Relaxed surfaces of Ba3LaS4 (P2/c)

Miller indices refer to the conventional cell with roughly a = 7.7 Å, b = 8.9 Å, c = 7.7 Å, beta = 109.6°. A slab's termination, or an adsorbate's site, needn't be the most stable one. Unless it was free, the lattice is the bulk crystal's, which may come from another functional.

A (10-1) slab (12 Ba, 4 La and 16 S atoms), relaxed in r2SCAN+rVV10:
32
Lattice="8.8069 0 0 0 8.8268 0 0 0 25.4352" pbc="T T F"
S 5.574 0.98 7.983
Ba 7.657 3.311 8.039
S 0.929 5.647 7.976
S 5.568 5.636 8.026
Ba 3.247 3.306 8.051
Ba 3.253 7.725 8.127
S 0.953 1.002 8.211
La 7.654 7.725 8.28
S 3.138 3.203 11.081
S 7.735 3.202 11.12
S 7.715 7.792 11.069
La 1.039 1.096 11.183
Ba 5.429 1.1 11.179
Ba 1.038 5.501 11.175
Ba 5.422 5.498 11.18
S 3.147 7.8 11.268
S 1.091 1.027 14.167
Ba 3.2 3.326 14.26
Ba 7.623 3.329 14.255
S 5.309 5.625 14.315
La 3.199 7.731 14.252
Ba 7.616 7.727 14.256
S 5.33 1.035 14.366
S 1.1 5.624 14.355
La 5.39 1.102 17.155
S 3.285 7.824 17.224
Ba 0.985 1.102 17.308
S 7.477 3.191 17.409
Ba 0.991 5.521 17.384
Ba 5.388 5.516 17.396
S 3.309 3.179 17.459
S 7.47 7.847 17.452

A (121) slab (24 Ba, 8 La and 32 S atoms), relaxed in r2SCAN+rVV10:
64
Lattice="12.4689 0 0 0.0779 12.4695 0 0 0 25.4675" pbc="T T F"
Ba 0.033 1.486 8.049
Ba 6.254 1.49 8.034
S 9.364 1.483 7.984
Ba 9.393 4.63 8.037
S 6.265 4.825 8.013
S 9.219 7.76 8.004
S 3.325 7.886 8.042
S 6.168 10.71 8.033
S 0.292 10.834 8.036
Ba 3.173 4.631 8.081
S 3.154 1.335 8.204
S 0.065 4.634 8.234
Ba 0.077 7.748 8.162
Ba 9.435 10.847 8.151
La 6.281 7.763 8.283
La 3.221 10.833 8.336
S 6.12 1.502 11.086
S 0.154 1.615 11.117
S 3.056 4.48 11.125
S 9.555 4.6 11.107
S 6.297 7.719 11.072
S 3.212 10.962 11.124
La 3.135 1.502 11.175
Ba 9.392 1.494 11.164
La 0.066 4.6 11.188
Ba 6.288 4.593 11.183
Ba 3.167 7.707 11.219
Ba 9.436 7.723 11.196
Ba 0.092 10.843 11.215
Ba 6.34 10.86 11.225
S 0.072 7.593 11.282
S 9.455 10.85 11.296
S 3.148 1.463 14.171
Ba 6.263 1.453 14.242
Ba 9.436 4.607 14.249
S 0.062 4.72 14.186
S 9.391 1.351 14.344
Ba 0.042 1.471 14.252
Ba 3.167 4.59 14.271
La 0.069 7.713 14.28
Ba 6.315 7.72 14.285
S 9.547 7.833 14.343
Ba 3.211 10.819 14.303
La 9.468 10.812 14.292
S 6.306 4.595 14.396
S 3.048 7.713 14.36
S 12.449 10.699 14.35
S 6.483 10.812 14.382
La 9.382 1.48 17.131
La 6.322 4.55 17.185
S 0.07 7.679 17.234
Ba 3.168 1.467 17.317
Ba 0.058 4.566 17.306
S 9.449 10.978 17.263
S 12.312 1.479 17.431
S 6.435 1.604 17.434
S 9.279 4.427 17.425
Ba 3.21 7.683 17.431
Ba 9.43 7.682 17.386
Ba 0.101 10.827 17.418
Ba 6.35 10.823 17.434
S 3.384 4.554 17.464
S 6.338 7.488 17.454
S 3.24 10.831 17.484

A (111) slab (18 Ba, 6 La and 24 S atoms), relaxed in r2SCAN+rVV10:
48
Lattice="11.6486 0 0 5.0159 10.5595 0 0 0 26.9248" pbc="T T F"
S 10.315 0.887 7.982
Ba 8.673 3.552 7.986
S 6.771 6.069 8.047
Ba 5.262 8.789 8.126
S 6.193 2.192 9.003
Ba 12.914 9.95 9.029
S 14.547 7.119 9.083
La 4.637 4.699 9.288
S 2.192 3.315 9.998
Ba 3.857 0.513 10.109
S 10.652 8.284 10.223
La 12.273 5.803 10.318
S 9.791 4.244 10.771
Ba 11.327 1.543 10.876
Ba 8.021 6.813 10.887
S 6.361 9.464 10.986
S 5.485 5.194 11.906
Ba 7.164 2.556 12.011
S 13.675 10.409 11.957
Ba 3.845 7.881 12.053
S 4.645 0.825 13.032
Ba 3.009 3.614 13.041
S 12.922 6.365 12.982
La 11.312 8.901 13.02
S 12.218 1.925 13.943
Ba 10.482 4.676 13.884
S 8.846 7.465 13.893
La 7.195 9.948 13.904
Ba 9.645 0.409 14.872
Ba 6.326 5.734 14.913
S 8.006 3.096 15.019
S 4.832 8.44 14.967
S 12.145 9.385 15.938
Ba 5.47 1.477 16.038
Ba 13.812 6.747 16.048
S 3.699 4.046 16.154
La 1.218 2.486 16.607
S 2.839 0.005 16.701
Ba 9.633 7.777 16.816
S 11.299 4.975 16.927
La 8.854 3.591 17.636
S 10.592 1.171 17.842
S 7.298 6.098 17.922
Ba 5.593 8.9 17.896
Ba 13.245 10.061 18.799
S 6.72 2.221 18.878
Ba 4.818 4.737 18.939
S 14.824 7.403 18.943

A (011) slab (12 Ba, 4 La and 16 S atoms), relaxed in r2SCAN+rVV10:
32
Lattice="7.6648 0 0 2.5419 11.3679 0 0 0 25.6228" pbc="T T F"
Ba 3.078 1.396 7.969
Ba 8.125 7.066 8.013
S 6.686 9.819 8.028
S 1.944 4.318 8.127
S 0.742 0.175 9.313
S 5.615 6.093 9.409
Ba 7.123 3.203 9.479
La 4.564 8.878 9.597
S 4.423 2.155 10.584
S 2.024 7.644 10.568
Ba 8.324 10.562 10.647
La 3.206 4.896 10.678
Ba 1.962 0.926 12.143
S 5.739 9.413 12.076
S 8.481 3.818 12.178
Ba 7.044 6.57 12.177
Ba 5.744 2.624 13.446
S 4.306 5.375 13.445
Ba 3.161 8.267 13.479
S 9.59 11.149 13.547
La 1.917 4.298 14.945
S 8.365 7.039 15.038
Ba 7.005 9.999 14.976
S 3.099 1.549 15.055
La 0.559 0.316 16.026
Ba 5.665 5.991 16.144
S 7.173 3.101 16.214
S 4.381 9.018 16.31
S 3.179 4.875 17.496
Ba 4.663 2.127 17.609
S 8.644 10.742 17.595
Ba 2.045 7.797 17.654
